Relaxed structures: amorphous SiO2/HfO2 with an oxide layer of 75% Ca and 25% Ge

Each slab has the added oxide between SiO2 below and HfO2 above. Learned potentials melted, quenched and relaxed it. DFT then relaxed only its middle, for up to 12 steps.

A slab (Ca6Ge2Hf24O106Si24), relaxed in r2SCAN:
162
Lattice="10.5 0 0 0 10.5 0 0 0 29" pbc="T T F"
O 7.487 4.775 5.311
O 4.785 4.361 5.42
O 6.222 2.207 5.583
O 9.976 4.324 5.744
O 2.153 3.563 5.78
O 9.567 6.902 5.776
Si 6.265 3.812 5.869
O 1.538 8.068 5.996
O 0.274 1.742 6.07
Si 8.825 5.439 6.074
O 6.051 10.086 6.143
O 8.296 1.01 6.237
O 9.984 9.557 6.165
Si 0.625 3.317 6.314
Si 3.409 4.463 6.303
O 2.889 5.972 6.325
O 4.306 8.141 6.4
Si 10.488 8.053 6.514
Si 6.728 1.001 6.567
Si 9.77 0.587 6.657
Si 2.859 7.511 6.764
Si 5.507 8.925 7.146
O 6.395 3.799 7.489
O 8.242 5.737 7.56
O 6.797 7.999 7.584
O 3.838 4.085 7.837
O 0.604 3.731 7.868
O 6.477 1.127 8.195
O 0.049 7.833 8.166
O 9.853 0.628 8.264
O 2.609 7.785 8.348
Si 7.15 6.618 8.377
Si 5.287 4.387 8.499
O 4.895 9.647 8.464
O 5.663 5.964 8.565
Si 1.261 8.093 9.225
Si 6.023 0.009 9.305
Si 0.574 3.476 9.496
Si 0.168 0.509 9.641
O 1.142 9.67 9.728
O 7.372 9.683 9.663
O 1.012 1.879 9.757
O 7.622 6.334 9.911
O 5.552 4.191 10.114
O 1.846 4.353 10.08
O 9.719 3.95 10.181
O 1.22 6.956 10.394
O 5.416 0.528 10.725
O 9.469 0.435 10.758
Si 6.451 5.518 10.776
Si 8.444 9.627 10.913
Si 1.857 5.612 11.076
O 9.234 8.306 11.091
O 5.586 6.804 11.274
O 3.358 5.757 11.668
Ca 9.256 6.21 11.681
O 3.411 8.452 11.679
Ca 8.663 2.776 11.816
O 7.203 4.756 11.945
Si 4.176 7.14 12.035
O 7.472 9.996 12.191
Si 6.146 0.487 12.259
O 0.294 2.498 12.411
O 0.927 5.381 12.387
Ca 3.037 10.495 12.357
O 6.621 1.971 12.567
Ca 5.186 3.642 12.75
Ge 0.577 3.877 13.327
O 5.15 10.237 13.264
O 3.721 2.123 13.495
O 4.647 7.067 13.609
O 9.507 4.478 13.823
O 8.344 6.792 13.75
Ca 6.821 8.389 13.879
O 1.667 0.71 14.187
Si 2.502 2.092 14.538
O 1.712 3.525 14.612
O 5.174 4.799 14.833
Si 8.872 5.682 14.776
Si 4.751 6.395 15.095
O 7.057 10.032 15.396
Ca 4.993 0.446 15.537
O 7.786 4.807 15.606
O 9.924 6.321 15.826
O 5.999 7.199 15.774
O 9.735 10.319 15.775
O 3.403 6.435 15.927
O 2.998 9.316 16.004
Hf 1.243 10.347 16.03
O 2.942 1.713 16.085
Ge 6.276 4.207 16.13
O 6.137 2.503 16.343
Si 8.287 10.016 16.401
O 8.303 8.514 17.17
O 0.847 8.662 17.192
Hf 2.787 7.767 17.283
O 5.788 5.175 17.556
Hf 10.008 7.128 17.639
O 7.966 0.449 17.738
Hf 6.598 7.241 17.796
O 4.82 0.413 17.906
O 1.323 0.602 17.866
O 1.356 6.292 17.954
O 8.287 6.133 18.051
O 4.685 7.908 18.054
Hf 3.036 1.759 18.189
O 8.233 3.173 18.183
Hf 6.582 2.031 18.408
O 4.592 2.974 18.493
O 1.825 3.244 18.671
O 2.758 8.731 19.216
O 6.648 8.659 19.314
Hf 8.147 4.655 19.427
Hf 1.412 4.931 19.421
O 9.926 8.521 19.353
Hf 4.714 9.573 19.373
Hf 1.042 9.809 19.415
Hf 4.96 4.663 19.469
Hf 8.315 9.837 19.466
O 6.599 0.637 19.941
O 3.046 0.662 19.913
O 6.513 3.431 19.938
O 10.023 5.525 19.852
O 3.196 5.673 19.903
O 6.48 6.001 19.858
O 9.969 0.546 19.97
O 1.29 4.669 21.564
O 4.792 4.665 21.562
O 8.287 4.668 21.561
O 1.294 9.918 21.568
O 4.787 9.917 21.561
O 8.289 9.916 21.564
O 1.29 1.946 21.76
O 4.788 1.945 21.761
O 8.289 1.943 21.758
O 1.29 7.197 21.758
O 4.79 7.194 21.756
O 8.29 7.196 21.759
Hf 3.038 0.831 22.05
Hf 6.537 0.832 22.046
Hf 10.039 0.833 22.049
Hf 3.039 6.082 22.044
Hf 6.539 6.082 22.045
Hf 10.039 6.084 22.046
Hf 1.289 3.419 23.148
Hf 4.789 3.419 23.149
Hf 8.288 3.42 23.146
Hf 4.79 8.669 23.146
Hf 8.29 8.669 23.149
Hf 1.291 8.668 23.15
O 3.04 4.714 23.52
O 6.539 4.716 23.522
O 10.036 4.716 23.519
O 3.043 9.964 23.526
O 6.537 9.965 23.521
O 10.038 9.964 23.524
O 3.037 2.272 23.575
O 6.539 2.274 23.571
O 10.038 2.274 23.573
O 3.041 7.521 23.571
O 6.54 7.523 23.57
O 10.04 7.523 23.573

A slab (Ca6Ge2Hf24O106Si24), relaxed in r2SCAN:
162
Lattice="10.5 0 0 0 10.5 0 0 0 29" pbc="T T F"
O 8.751 1.072 5.372
O 0.899 1.515 5.489
O 9.747 3.645 5.579
O 7.981 8.925 5.649
O 6.188 0.344 5.849
O 3.649 1.097 5.904
O 9.071 6.394 5.856
Si 9.928 2.061 5.959
Si 7.746 10.481 6.089
O 7.373 4.471 6.228
Si 8.949 4.845 6.361
Si 2.13 1.106 6.487
Si 8.864 7.868 6.531
O 10.311 8.581 6.61
Si 5.07 1.144 6.702
O 5.533 2.681 6.868
O 1.906 10.106 7.064
Si 6.373 3.944 7.379
O 9.815 1.931 7.588
O 2.064 2.247 7.62
O 8.029 0.079 7.695
O 5.334 5.141 7.719
Si 0.784 9.171 7.747
O 9.45 4.824 7.918
O 8.181 7.773 8.016
O 4.922 0.519 8.202
O 1.421 7.861 8.432
Si 9.256 0.728 8.527
O 7.304 3.575 8.672
O 10.433 10.126 8.759
O 3.167 4.187 8.869
Si 4.35 5.271 8.988
Si 2.384 2.801 9.084
O 3.718 6.763 9.068
Si 8.529 4.496 9.222
Si 2.241 7.186 9.645
Si 7.969 7.459 9.614
Si 4.554 0.817 9.751
O 7.95 5.869 9.786
O 3.517 2.021 9.904
O 1.086 2.915 10.008
O 9.019 1.063 10.079
O 5.286 4.898 10.237
O 6.492 7.855 10.249
O 1.597 5.898 10.388
O 3.663 10.127 10.358
O 9.255 3.838 10.476
O 9.11 8.071 10.614
O 5.867 1.206 10.659
O 2.217 8.222 10.86
O 0.979 0.06 11.072
Si 0.082 3.32 11.216
Si 2.356 9.752 11.261
Si 9.961 0.615 11.363
Si 4.915 4.776 11.786
Si 6.157 7.668 11.844
O 3.328 4.633 11.964
Si 1.906 5.471 11.956
O 10.223 2.026 12.116
Si 5.952 1.793 12.176
O 0.699 4.4 12.241
O 5.551 3.378 12.327
Si 9.017 8.434 12.256
O 5.11 8.811 12.297
O 9.126 10.082 12.255
O 5.487 6.222 12.389
O 7.535 7.84 12.634
O 2.778 9.858 12.827
O 4.749 0.984 12.982
O 7.285 1.537 13.036
O 1.979 6.543 13.089
Si 4.353 9.907 13.241
O 10.055 7.988 13.351
Ca 3.755 7.086 14.397
Ca 0.186 6.265 14.675
O 4.514 9.428 14.736
Ge 7.363 1.842 14.82
Ca 4.37 2.555 14.837
O 6.854 3.5 14.925
O 4.53 4.86 14.957
O 7.752 9.384 14.985
Ca 9.916 9.579 15.252
O 8.491 6.029 15.373
Hf 6.697 5.437 15.505
O 5.946 1.095 15.618
O 8.845 1.436 15.606
O 2.283 3.224 15.641
O 2.24 6.112 15.745
O 5.62 7.21 15.761
Hf 6.238 9.368 15.999
Ge 3.203 4.622 16.138
O 0.349 7.915 16.539
O 4.268 3.181 17.266
O 10.466 0.135 17.425
Ca 1.821 1.735 17.53
O 6.712 5.419 17.494
O 7.017 0.154 17.637
O 3.841 0.438 17.648
O 0.323 5.548 17.648
Ca 8.911 6.806 17.557
Hf 1.768 6.983 17.635
O 3.635 8.159 17.555
O 6.935 8.16 17.614
Hf 8.884 1.444 17.711
O 3.607 5.562 17.675
O 7.325 2.748 18.043
Hf 5.253 7.025 17.995
Hf 5.457 1.672 18.057
O 10.148 2.83 18.144
O 2.021 3.205 19.148
O 1.682 8.43 19.09
Hf 3.539 9.61 19.131
Hf 6.985 4.342 19.228
Hf 0.312 4.386 19.212
O 8.989 8.451 19.215
Hf 0.118 9.659 19.217
Hf 3.657 4.234 19.261
Hf 7.163 9.42 19.264
O 5.306 8.412 19.483
O 8.834 0.52 19.613
O 5.326 3.087 19.588
O 8.82 5.242 19.561
O 5.388 5.697 19.65
O 1.863 0.382 19.657
O 5.418 0.425 19.695
O 1.953 5.724 19.675
O 0.128 4.521 21.332
O 3.62 4.513 21.33
O 7.121 4.515 21.328
O 0.12 9.77 21.327
O 3.622 9.765 21.325
O 7.126 9.764 21.326
O 0.123 1.798 21.518
O 3.623 1.791 21.522
O 7.125 1.791 21.521
O 0.125 7.047 21.521
O 3.623 7.04 21.524
O 7.125 7.041 21.522
Hf 1.871 0.68 21.808
Hf 5.373 0.678 21.809
Hf 8.875 0.679 21.811
Hf 1.873 5.928 21.816
Hf 5.373 5.927 21.813
Hf 8.875 5.93 21.812
Hf 0.124 3.264 22.913
Hf 3.622 3.263 22.913
Hf 7.124 3.262 22.911
Hf 0.124 8.517 22.912
Hf 3.624 8.514 22.91
Hf 7.125 8.514 22.911
O 1.871 2.115 23.337
O 5.374 2.115 23.336
O 8.875 2.115 23.339
O 1.874 4.557 23.292
O 5.372 4.556 23.285
O 8.871 4.556 23.283
O 1.874 7.368 23.34
O 5.374 7.366 23.336
O 8.875 7.365 23.339
O 1.872 9.809 23.28
O 5.373 9.806 23.282
O 8.872 9.807 23.286

A slab (Ca6Ge2Hf24O106Si24), relaxed in r2SCAN:
162
Lattice="10.5 0 0 0 10.5 0 0 0 29" pbc="T T F"
O 8.5 3.417 5.008
O 6.526 1.433 5.527
Si 7.221 2.867 5.928
O 3.839 0.305 6.096
O 5.876 3.805 6.141
Si 9.366 3.855 6.398
Si 5.399 0.698 6.493
O 0.466 3.497 6.618
O 9.153 5.465 6.55
O 6.089 9.77 6.761
O 1.533 9.385 6.947
Si 2.679 0.043 7.244
O 3.312 3.668 7.241
O 8.234 2.994 7.28
O 7.688 7.738 7.338
O 1.906 1.447 7.476
Si 1.785 3.06 7.543
Si 4.943 3.433 7.451
O 5.182 1.82 7.683
Si 8.811 6.591 7.671
O 10.291 7.312 7.863
Si 6.584 8.789 7.928
Si 1.046 8.331 8.126
O 5.672 4.279 8.631
O 2.461 7.602 8.57
O 5.242 8.067 8.551
O 3.459 9.999 8.59
O 8.081 5.749 8.868
O 1.367 3.552 9.039
O 7.314 9.8 8.977
Si 3.756 8.474 9.122
O 0.505 9.265 9.34
Si 6.878 4.874 9.591
O 7.687 3.639 10.166
O 9.955 2.422 10.43
Si 0.752 3.394 10.51
Si 7.68 10.086 10.55
O 3.641 8.219 10.684
O 7.62 1.157 10.784
O 6.303 5.752 10.883
Si 0.177 8.935 10.886
Si 8.437 2.538 11.008
O 3.578 0.309 11.09
O 0.346 4.836 11.118
O 10.365 7.361 11.109
O 9.134 9.529 11.096
O 1.881 2.766 11.494
O 6.572 9.294 11.504
Si 3.125 9.434 11.65
O 1.453 9.335 11.826
Ca 4.494 1.998 12.026
Si 0.187 6.107 12.118
O 5.936 3.556 12.322
Ca 7.741 7.304 12.268
Si 5.656 5.085 12.361
O 4.012 5.351 12.39
O 8.553 2.866 12.587
O 1.561 6.471 12.925
Si 5.705 9.588 12.931
O 9.383 6.013 13.036
O 4.118 9.03 12.96
Si 1.649 2.47 13.105
O 0.241 1.72 13.293
O 5.617 0.591 13.36
Ge 2.703 5.309 13.546
O 6.411 5.953 13.524
O 2.891 1.672 13.62
Si 9.208 1.936 13.745
O 1.616 3.953 13.807
O 8.418 0.589 14.033
O 6.591 8.741 14.053
Ca 3.656 0.085 14.842
Ca 8.484 5.077 14.84
O 9.153 2.949 15.08
O 3.442 5.562 15.12
Ca 5.42 7.014 15.524
Hf 7.352 10.166 15.508
O 3.892 8.576 15.82
O 9.278 9.094 15.846
O 10.452 1.03 15.937
O 5.545 0.298 16.004
O 4.557 3.083 15.983
O 10.038 6.058 16.243
O 1.476 9.42 16.163
Si 9.318 2.08 16.501
Si 10.496 9.994 16.491
Ge 3.758 4.507 16.556
O 7.855 1.37 16.652
O 7.375 5.946 16.825
Si 2.709 8.549 16.875
Hf 5.46 1.784 17.245
Hf 8.725 7.446 17.162
O 7.091 8.836 17.197
O 4.919 5.523 17.334
O 2.408 7.027 17.272
O 9.813 2.988 17.725
O 2.417 4.284 17.714
Hf 0.89 5.856 17.735
O 10.045 10.322 18.001
O 3.614 1.672 18.104
O 10.47 7.831 18.05
O 3.043 9.309 18.265
O 6.297 3.304 18.396
Hf 6.507 5.512 18.656
O 6.256 0.565 18.838
O 9.766 5.466 18.937
O 8.083 7.287 19.131
O 5.6 7.187 19.192
Hf 6.605 8.966 19.299
Hf 3.257 0.294 19.588
Hf 3.003 3.248 19.713
Hf 9.712 3.623 19.662
Hf 10.116 0.363 19.824
O 1.469 1.348 19.816
O 1.347 6.557 19.769
Ca 3.433 7.31 19.82
O 8.631 1.811 19.922
Hf 6.587 2.199 20.029
Hf 10.154 7.447 19.984
O 7.838 4.308 20.241
O 4.428 4.542 20.179
O 1.149 3.988 20.254
O 0.835 9.318 20.331
O 4.692 9.479 20.304
O 8.342 9.614 20.272
O 4.471 1.805 20.369
O 2.881 3 21.924
O 6.378 3.004 21.926
O 9.884 3.008 21.922
O 2.883 8.252 21.915
O 6.383 8.256 21.919
O 9.882 8.257 21.923
O 2.884 0.279 22.117
O 6.385 0.283 22.112
O 9.884 0.284 22.109
O 2.882 5.526 22.111
O 6.384 5.531 22.114
O 9.881 5.535 22.12
Hf 1.129 4.416 22.406
Hf 4.632 4.411 22.405
Hf 8.133 4.418 22.407
Hf 1.133 9.666 22.401
Hf 4.634 9.665 22.401
Hf 8.134 9.667 22.402
Hf 2.883 1.749 23.508
Hf 6.384 1.749 23.507
Hf 9.884 1.751 23.504
Hf 2.884 6.999 23.498
Hf 6.384 7.002 23.502
Hf 9.883 7.005 23.508
O 1.132 0.601 23.93
O 4.636 0.602 23.929
O 8.134 0.601 23.93
O 1.129 3.043 23.88
O 4.628 3.044 23.884
O 8.135 3.043 23.877
O 1.135 5.854 23.931
O 4.633 5.853 23.925
O 8.131 5.854 23.936
O 1.135 8.295 23.874
O 4.632 8.294 23.873
O 8.132 8.296 23.875

A slab (Ca6Ge2Hf24O106Si24), relaxed in r2SCAN:
162
Lattice="10.5 0 0 0 10.5 0 0 0 29" pbc="T T F"
O 8.848 3.365 5.448
O 1.021 2.878 5.468
O 9.662 0.844 5.598
O 3.728 3.622 5.633
O 8.934 8.699 5.595
O 1.872 5.429 5.655
O 8.555 5.945 5.677
O 5.6 1.878 5.936
O 6.349 4.383 5.93
Si 10.038 2.383 5.988
Si 2.183 3.877 6.063
Si 7.954 4.515 6.194
O 3.03 7.819 6.282
Si 8.817 10.15 6.33
Si 5.149 3.364 6.381
Si 9.135 7.288 6.397
O 7.244 10.468 6.447
O 4.617 9.996 6.45
Si 1.817 6.752 6.61
O 0.26 7.228 6.574
Si 5.798 0.552 6.827
Si 4.233 8.568 7.117
O 5.679 7.827 7.312
O 10.024 2.492 7.616
O 2.139 3.711 7.684
O 8.171 4.303 7.809
O 8.223 7.359 7.756
O 9.385 9.998 7.831
O 4.959 3.397 8.009
O 2.187 6.271 8.121
O 5.723 0.973 8.409
Si 6.803 7.678 8.481
Si 9.48 3.697 8.557
O 3.749 8.803 8.631
O 1.15 9.013 8.629
O 0.044 4.913 8.66
Si 1.66 4.864 8.716
Si 5.135 2.267 9.147
Si 10.202 9.527 9.113
O 6.398 6.369 9.313
O 6.937 8.957 9.471
Si 2.487 8.825 9.604
O 3.749 1.809 9.822
O 8.891 3.262 9.999
O 9.377 8.35 9.971
O 2.46 4.833 10.136
O 6.21 2.817 10.186
O 10.312 0.138 10.325
O 2.541 7.493 10.591
Si 7.95 8.663 10.718
O 2.573 10.023 10.69
Si 7.531 3.366 10.928
Si 6.345 6.183 10.908
Si 3.622 0.765 11.085
Si 3.119 6.001 11.061
O 4.741 6.059 11.225
O 7.203 4.913 11.337
O 4.985 0.133 11.548
O 7.201 7.459 11.546
O 8.258 9.865 11.789
Si 9.915 10.431 11.933
O 2.88 1.651 12.216
O 7.701 2.568 12.273
O 2.518 5.891 12.548
O 0.117 9.173 12.691
Ca 6.578 0.778 12.799
O 9.981 1.202 12.876
Ca 2.163 8.281 12.877
O 0.196 4.728 13.116
Si 3.22 2.133 13.729
Si 1.662 4.936 13.654
O 4.873 2.429 13.812
Ca 9.213 3.282 13.754
O 2.51 3.575 13.94
O 3.94 8.277 14.065
Ca 9.123 8.062 14.236
O 6.952 7.202 14.605
O 2.7 0.965 14.701
Ca 0.38 0.704 14.927
O 6.919 4.083 14.884
Si 5.916 2.782 15.05
O 1.731 5.899 14.958
Ge 5.325 7.83 14.95
O 6.862 1.446 15.078
O 8.844 9.953 15.45
O 0.407 8.436 15.712
O 10.264 2.741 15.754
O 9.208 6.162 15.769
O 5.536 9.334 15.853
O 5.027 6.455 16.037
Hf 7.267 5.668 16.052
Ca 3.167 9.822 16.214
O 5.057 2.995 16.367
Hf 0.609 6.594 16.445
Hf 7.159 10.404 16.421
O 0.975 0.154 17.084
Ge 10.194 3.397 17.328
Hf 9.909 9.382 17.419
O 8.559 4.068 17.532
O 2.564 7.513 17.521
O 7.841 8.458 17.459
O 0.743 4.858 17.692
O 8.597 0.565 17.814
O 3.295 0.921 17.764
O 5.992 0.778 17.918
O 6.385 5.421 17.885
Hf 4.204 6.34 17.878
O 3.578 4.363 18.11
Hf 4.534 2.39 18.159
O 0.004 7.531 18.2
O 0.64 2.598 18.639
O 5.26 7.671 18.808
Hf 1.685 0.742 18.942
Hf 7.478 4.317 19.242
Hf 7.148 7.847 19.216
Hf 7.388 1.055 19.337
Hf 1.977 4.235 19.286
O 0.327 9.725 19.285
O 6.07 2.858 19.379
Hf 1.591 8.041 19.434
O 2.629 6.158 19.748
O 2.804 9.584 19.722
O 2.965 2.529 19.757
O 8.546 2.648 19.789
O 8.147 6.17 19.781
O 7.761 9.631 19.869
O 4.745 0.891 21.41
O 9.993 0.888 21.391
O 4.743 4.39 21.409
O 9.993 4.383 21.394
O 4.746 7.885 21.409
O 9.993 7.889 21.392
O 2.217 0.887 21.597
O 7.464 0.885 21.594
O 2.219 4.384 21.6
O 7.464 4.386 21.588
O 2.22 7.889 21.599
O 7.465 7.884 21.585
Hf 3.335 2.635 21.895
Hf 8.582 2.636 21.872
Hf 3.336 6.137 21.893
Hf 8.584 6.135 21.872
Hf 3.334 9.638 21.892
Hf 8.582 9.635 21.871
Hf 0.741 0.885 22.98
Hf 6 0.884 22.992
Hf 0.745 4.383 22.982
Hf 6.001 4.385 22.989
Hf 0.745 7.886 22.98
Hf 6.002 7.883 22.987
O 9.95 2.635 23.347
O 9.952 6.136 23.347
O 9.949 9.641 23.346
O 1.893 2.633 23.417
O 4.706 2.639 23.369
O 7.149 2.636 23.405
O 1.891 6.136 23.409
O 4.705 6.137 23.369
O 7.149 6.135 23.403
O 1.89 9.636 23.413
O 4.705 9.638 23.364
O 7.148 9.63 23.405

A slab (Ca6Ge2Hf24O106Si24), relaxed in r2SCAN:
162
Lattice="10.5 0 0 0 10.5 0 0 0 29" pbc="T T F"
O 0.058 4.29 5.406
O 0.013 8.662 5.398
O 9.067 2.102 5.515
O 8.322 10.027 5.477
O 1.52 6.485 5.649
O 8.272 7.332 5.672
O 2.578 8.879 5.738
O 6.614 1.457 5.796
O 2.605 4.09 5.771
O 8.034 4.657 5.868
Si 9.034 8.709 6.048
Si 9.26 3.594 6.075
Si 1.323 4.971 6.146
Si 1.286 8.006 6.126
Si 8.101 0.973 6.151
O 4.821 10.1 6.161
O 4.25 2.17 6.255
O 4.728 7.453 6.292
O 4.949 4.838 6.594
Si 3.943 8.838 6.588
Si 5.319 1.043 6.651
Si 3.852 3.66 6.684
Si 8.076 6.075 6.675
Si 5.199 6.271 7.298
O 6.773 6.34 7.559
O 9.481 3.463 7.692
O 1.049 8.034 7.739
O 9.126 8.83 7.672
O 8.233 0.871 7.774
O 1.112 4.947 7.774
O 9.29 6.03 7.757
O 5.707 0.946 8.242
O 3.523 3.583 8.244
O 3.565 8.89 8.167
Si 10.117 4.784 8.396
O 4.507 6.543 8.745
Si 10.39 8.672 8.675
Si 7.152 0.854 8.993
O 1.491 1.993 9.02
O 0.305 10.083 9.316
Si 3.631 7.79 9.362
Si 2.842 2.868 9.512
O 7.5 2.149 9.944
O 9.877 7.704 9.881
O 9.977 4.713 9.976
O 7.318 10.108 10.024
Si 0.851 0.911 10.095
O 2.291 7.542 10.134
O 3.932 2.112 10.37
O 2.151 4.019 10.479
O 7.149 7.425 10.544
O 4.659 8.48 10.485
O 10.021 1.655 10.731
Si 8.713 7.551 10.955
Si 8.556 2.115 11.177
O 1.765 0.399 11.327
Si 5.833 7.911 11.376
Si 9.645 4.798 11.531
Si 7.606 10.007 11.624
O 8.654 3.567 11.919
O 9.01 6.25 11.861
Ca 1.783 8.681 11.897
O 8.79 8.907 11.897
Si 2.067 4.284 12.046
O 7.948 0.964 12.213
Ca 3.651 1.352 12.278
O 6.335 9.217 12.316
O 0.498 4.75 12.428
O 2.893 5.639 12.382
O 5.427 6.712 12.387
O 2.384 3.077 13.042
Si 4.009 6.472 13.201
O 3.382 7.908 13.548
O 0.488 8.363 13.69
O 4.725 2.084 14.311
Ca 7.725 7.798 14.379
O 4.329 5.604 14.522
Ca 0.544 6.175 14.477
O 8.82 5.87 14.586
Ca 1.111 2.259 14.825
O 9.248 2.133 14.924
Si 0.334 9.077 15.124
O 9.204 9.359 15.285
O 6.702 0.224 15.443
Hf 4.65 3.836 15.417
O 6.716 3.751 15.495
Hf 8.684 4.143 15.467
O 1.127 10.44 15.534
Ge 5.174 1.026 15.677
O 0.295 4.217 15.656
Ca 3.701 8.148 15.751
O 6.028 7.682 15.903
O 3.843 10.448 15.915
Hf 8.519 0.691 16.014
O 0.903 7.9 16.137
O 2.884 3.379 16.222
O 5.288 2.262 16.929
O 0.921 1.951 17.329
O 8.183 4.808 17.298
O 5.398 5.161 17.271
Hf 1.324 4.077 17.446
O 2.68 5.856 17.4
Ge 6.155 6.793 17.362
Hf 2.293 0.36 17.488
O 8.194 2.057 17.536
O 0.181 5.771 17.753
O 2.814 8.87 17.833
O 9.282 10.313 17.819
Hf 6.685 3.467 17.883
Hf 1.363 7.35 18.108
O 7.686 7.147 18.197
O 3.897 0.613 18.57
O 4.947 7.326 18.566
Hf 9.915 1.632 18.824
O 10.163 3.615 18.791
Hf 8.453 8.905 18.913
Hf 3.908 5.326 19.021
Hf 9.128 5.491 19.029
O 6.588 9.891 19.027
Hf 4.562 9.353 19.117
O 1.111 0.207 19.218
O 10.137 7.724 19.205
O 5.208 3.753 19.324
O 2.333 4.059 19.399
O 7.635 4.109 19.674
O 2.401 6.804 19.818
O 8.388 1.316 20.401
O 0.311 1.974 20.727
O 3.309 9.591 20.681
O 10.495 5.277 20.784
O 8.253 6.306 20.854
O 8.425 9.137 20.909
O 4.836 5.52 20.97
O 5.74 8.894 21.051
Hf 1.343 3.689 21.215
Hf 6.327 4.002 21.236
Hf 6.769 0.24 21.319
Hf 1.629 0.344 21.251
O 5.633 2.08 21.391
Hf 1.235 6.95 21.473
O 0.777 8.919 21.587
O 2.656 2.24 21.742
Hf 6.907 7.423 21.998
Hf 9.327 1.925 22.161
O 2.271 5.146 22.222
O 7.961 3.42 22.283
Hf 9.116 5.233 22.378
Hf 4.115 9.06 22.454
Hf 9.5 9.203 22.62
O 6.838 5.496 22.685
O 2.819 7.473 22.68
O 8.149 0.381 22.827
O 0.148 0.475 22.772
Hf 4.242 1.83 22.824
O 10.423 3.613 22.804
Hf 4.125 5.733 22.785
O 5.434 0.141 22.944
O 10.199 6.893 22.864
O 2.92 0.122 22.984
O 5.204 7.446 23.218
O 4.573 3.78 23.299
O 7.966 8.181 23.391

A slab (Ca6Ge2Hf24O106Si24), relaxed in r2SCAN:
162
Lattice="10.5 0 0 0 10.5 0 0 0 29" pbc="T T F"
O 4.976 3.59 5.43
O 7.311 4.863 5.482
O 5.118 6.359 5.491
O 6.064 8.851 5.543
O 5.819 0.955 5.631
O 8.697 2.614 5.736
O 8.28 0.032 5.763
O 0.345 1.408 5.809
O 3.318 1.573 5.909
Si 5.746 4.946 5.947
O 3.46 8.271 6.146
Si 4.845 2.131 6.182
O 9.864 5.05 6.24
Si 5.002 7.804 6.22
Si 6.719 10.214 6.167
Si 9.296 1.217 6.312
Si 8.514 4.124 6.294
Si 1.825 1.175 6.487
O 1.703 10.051 6.492
O 1.164 7.209 6.697
Si 2.095 8.552 6.972
Si 0.31 5.913 7.271
O 5.679 4.941 7.579
O 5.481 2.404 7.692
O 1.847 2.175 7.775
O 7.958 3.794 7.791
O 5.318 7.782 7.82
O 6.62 9.999 7.804
O 9.252 0.925 7.942
O 1.253 4.799 8.004
Si 6.4 3.652 8.263
O 9.771 6.56 8.297
O 2.117 8.838 8.571
Si 1.799 3.466 8.753
Si 5.643 9.071 8.754
O 8.858 8.914 8.971
O 4.357 10.012 9.071
Si 9.205 10.479 9.264
Si 9.11 7.39 9.546
O 3.153 3.752 9.612
O 6.495 4.039 9.815
Si 3.03 9.409 9.782
O 0.157 0.192 9.91
O 0.789 2.69 9.864
O 7.855 6.382 9.966
O 6.143 8.594 10.2
O 8.052 0.507 10.269
Si 6.634 5.502 10.546
O 0.341 5.276 10.639
O 5.221 6.247 10.564
O 2.402 0.103 10.69
Si 1.164 1.268 10.732
O 3.573 8.303 10.846
O 9.781 7.783 10.968
Ca 9.55 3.584 11.169
Si 5.098 7.772 11.194
Si 3.273 3.586 11.25
Si 7.394 0.81 11.723
O 2.433 2.249 11.674
O 7.512 2.484 11.704
O 4.804 3.319 11.727
O 5.902 0.438 11.998
O 2.652 4.884 12.011
Si 1.07 5.372 12.035
O 0.155 1.403 12.067
O 6.926 4.938 12.094
Si 6.313 3.396 12.353
Si 10.096 7.791 12.546
Ca 3.895 0.63 12.7
O 5.506 7.802 12.704
O 0.957 6.861 12.768
O 8.426 0.294 12.896
O 0.112 9.303 12.985
O 0.244 4.388 13.056
Si 10.016 0.333 13.16
O 8.968 7.22 13.54
O 6.291 2.975 13.873
Ca 6.737 6.867 14.145
Ca 1.312 2.801 14.253
O 3.484 2.268 14.429
O 0.118 0.842 14.549
O 3.582 9.762 14.584
Ca 0.011 5.999 14.905
Ca 1.446 9.659 15.259
Hf 5.077 2.612 15.394
Ge 4.815 9.598 15.752
O 5.685 0.656 15.931
O 0.838 4.239 15.899
O 5.784 8.146 15.856
O 5.555 4.437 15.957
O 0.951 7.684 15.971
O 4.203 9.566 17.482
O 4.54 2.544 17.593
O 7.171 6.104 17.573
O 9.389 9.208 17.573
O 7.056 2.596 17.656
O 10.051 5.987 17.708
O 1.398 9.969 17.739
O 1.818 2.299 17.78
O 9.912 2.281 17.811
Hf 0.55 4.049 17.772
O 4.576 6.128 17.797
Hf 0.375 7.951 17.803
Hf 5.914 4.435 17.893
O 6.768 9.581 17.942
Hf 5.943 7.717 17.971
Hf 5.968 0.909 18.074
Ge 0.737 0.995 18.456
O 2.187 4.521 18.886
O 2.125 7.741 18.956
Hf 3.295 2.598 19.182
Hf 8.453 2.597 19.225
Hf 8.58 6.036 19.191
Hf 8.388 9.481 19.234
Hf 3.117 9.585 19.193
Hf 3.33 6.127 19.286
O 7.394 4.358 19.416
O 7.415 0.871 19.523
O 7.346 7.697 19.491
O 4.608 0.801 19.604
O 9.903 4.231 19.647
O 9.951 0.646 19.667
O 2.116 0.847 19.704
O 4.622 4.267 19.66
O 9.879 7.776 19.715
O 4.602 7.928 19.659
O 3.499 2.544 21.339
O 8.75 2.539 21.338
O 3.501 6.037 21.333
O 8.748 6.041 21.333
O 3.498 9.553 21.331
O 8.747 9.552 21.329
O 0.774 2.542 21.537
O 6.024 2.538 21.527
O 0.771 6.039 21.53
O 6.022 6.035 21.534
O 0.772 9.543 21.527
O 6.021 9.538 21.531
Hf 4.905 0.789 21.819
Hf 10.155 0.792 21.822
Hf 4.906 4.285 21.824
Hf 10.158 4.288 21.825
Hf 4.911 7.787 21.821
Hf 10.159 7.792 21.817
Hf 2.242 2.54 22.924
Hf 7.489 2.536 22.92
Hf 2.244 6.039 22.916
Hf 7.494 6.035 22.919
Hf 2.243 9.543 22.915
Hf 7.494 9.54 22.916
O 1.09 0.789 23.348
O 3.532 0.792 23.293
O 6.338 0.789 23.345
O 8.781 0.788 23.294
O 3.534 4.29 23.297
O 6.341 4.284 23.349
O 8.781 4.291 23.293
O 1.097 7.791 23.339
O 3.535 7.792 23.286
O 6.347 7.787 23.345
O 8.786 7.793 23.287
O 1.093 4.293 23.351
